Relaxed crystal structures

Ba(BF4)2 (Fddd), relaxed in r2SCAN:
{"group": "Fddd", "origin": 2, "cell": {"a": 16.04, "b": 13.427, "c": 5.761}, "sites": [["Ba", "8a", 0.125, 0.125, 0.125], ["B", "16e", 0.4469, 0.125, 0.125], ["F", "32h", 0.3968, 0.21, 0.1365], ["F", "32h", 0.4977, 0.1326, 0.9267]]}

CsBI4 (Pnma), relaxed in r2SCAN:
{"group": "Pnma", "cell": {"a": 12.953, "b": 7.775, "c": 10.464}, "sites": [["Cs", "4c", 0.1768, 0.25, 0.1696], ["B", "4c", 0.0777, 0.25, 0.6975], ["I", "4c", 0.9271, 0.25, 0.5944], ["I", "4c", 0.2123, 0.25, 0.5612], ["I", "8d", 0.0894, 0.0155, 0.8256]]}

Cs3BI6 (P3), relaxed in r2SCAN:
{"group": "P3", "cell": {"a": 6.778, "c": 12.39}, "sites": [["Cs", "1a", 0, 0, 0], ["Cs", "1c", "2/3", "1/3", 0.2504], ["Cs", "1b", "1/3", "2/3", 0.7952], ["I", "1b", "1/3", "2/3", 0.1051], ["I", "1c", "2/3", "1/3", 0.898], ["I", "1a", 0, 0, 0.3037], ["B", "1a", 0, 0, 0.4899], ["I", "3d", 0.3214, 0.0152, 0.5431]]}

SiBI7 (R3), relaxed in r2SCAN:
{"group": "R3", "cell": {"a": 11.228, "c": 11.329}, "sites": [["Si", "3a", 0, 0, 0.244], ["B", "3a", 0, 0, 0.6659], ["I", "3a", 0, 0, 0.0266], ["I", "9b", 0.2279, 0.1713, 0.3134], ["I", "9b", 0.7914, 0.8402, 0.6666]]}

K3BAs2 (P42/mnm), relaxed in SCAN:
{"group": "P4_2/mnm", "cell": {"a": 7.487, "c": 7.21}, "sites": [["K", "2b", 0, 0, 0.5], ["K", "4d", 0, 0.5, 0.25], ["B", "2a", 0, 0, 0], ["As", "4f", 0.1768, 0.1768, 0]]}

Mg3B2I12 (P-3), relaxed in r2SCAN:
{"group": "P-3", "cell": {"a": 7.236, "c": 14.91}, "sites": [["Mg", "1a", 0, 0, 0], ["Mg", "2d", "1/3", "2/3", 0.0003], ["B", "2d", "1/3", "2/3", 0.3729], ["I", "6g", 0.3337, 0.001, 0.1119], ["I", "6g", 0.3171, 0.3655, 0.3729]]}

Na3BI6 (C2/m), relaxed in r2SCAN:
{"group": "C2/m", "cell": {"a": 9.061, "b": 8.941, "c": 19.504, "beta": 100.18}, "sites": [["Na", "2a", 0, 0, 0], ["Na", "2b", 0, 0.5, 0], ["Na", "8j", 0.1876, 0.2439, 0.8354], ["B", "4i", 0.1612, 0, 0.6066], ["I", "4e", 0.25, 0.25, 0], ["I", "4i", 0.07, 0, 0.1704], ["I", "4i", 0.2636, 0, 0.517], ["I", "4i", 0.4392, 0, 0.8253], ["I", "8j", 0.1082, 0.2071, 0.65]]}

K3BI6 (C2/m), relaxed in r2SCAN:
{"group": "C2/m", "cell": {"a": 9.943, "b": 9.908, "c": 19.391, "beta": 100.51}, "sites": [["K", "2a", 0, 0, 0], ["K", "2b", 0, 0.5, 0], ["K", "8j", 0.1854, 0.2481, 0.8166], ["B", "4i", 0.1466, 0, 0.5933], ["I", "4e", 0.25, 0.25, 0], ["I", "4i", 0.0677, 0, 0.1846], ["I", "4i", 0.3022, 0, 0.5317], ["I", "4i", 0.433, 0, 0.806], ["I", "8j", 0.0641, 0.186, 0.6207]]}
